Relaxed structures: Cr5Al2CN2

In Cr5Al2CN2, the spins of the Cr atoms were started parallel, alternating in sign from one plane of Cr to the next, or absent. Indices refer to the conventional cell of the ordered crystal (R-3m). The atoms, the lattice and the sizes of the moments relaxed in each state.

Cr5Al2CN2 (R-3m), spins ferromagnetic, relaxed in PBEsol:
{"group": "R-3m", "cell": {"a": 2.798, "c": 45.593}, "sites": [["Al", "6c", 0, 0, 0.0974], ["C", "3b", 0, 0, 0.5], ["Cr", "3a", 0, 0, 0], ["Cr", "6c", 0, 0, 0.1902], ["Cr", "6c", 0, 0, 0.2824], ["N", "6c", 0, 0, 0.3603]]}

Cr5Al2CN2 (R-3m), spins ferromagnetic, relaxed in r2SCAN (doubtful):
{"group": "R-3m", "cell": {"a": 2.876, "c": 45.76}, "sites": [["Al", "6c", 0, 0, 0.0984], ["C", "3b", 0, 0, 0.5], ["Cr", "3a", 0, 0, 0], ["Cr", "6c", 0, 0, 0.1896], ["Cr", "6c", 0, 0, 0.2819], ["N", "6c", 0, 0, 0.3607]]}

Cr5Al2CN2 (started in R-3m), spins alternating (11-20) planes, relaxed in PBEsol:
{"group": "C2/m", "cell": {"a": 4.876, "b": 2.816, "c": 15.187, "beta": 96.12}, "sites": [["Al", "4i", 0.0967, 0, 0.2922], ["C", "2d", 0, 0.5, 0.5], ["Cr", "2a", 0, 0, 0], ["Cr", "4i", 0.1891, 0, 0.5705], ["Cr", "4i", 0.2177, 0.5, 0.1524], ["N", "4i", 0.1382, 0.5, 0.919]]}

Cr5Al2CN2 (R-3m), no spin, relaxed in PBEsol:
{"group": "R-3m", "cell": {"a": 2.835, "c": 44.412}, "sites": [["Al", "6c", 0, 0, 0.0962], ["C", "3b", 0, 0, 0.5], ["Cr", "3a", 0, 0, 0], ["Cr", "6c", 0, 0, 0.1903], ["Cr", "6c", 0, 0, 0.2854], ["N", "6c", 0, 0, 0.3598]]}

Cr5Al2CN2 (R-3m), no spin, relaxed in r2SCAN:
{"group": "R-3m", "cell": {"a": 2.839, "c": 44.763}, "sites": [["Al", "6c", 0, 0, 0.0965], ["C", "3b", 0, 0, 0.5], ["Cr", "3a", 0, 0, 0], ["Cr", "6c", 0, 0, 0.1903], ["Cr", "6c", 0, 0, 0.2849], ["N", "6c", 0, 0, 0.3599]]}
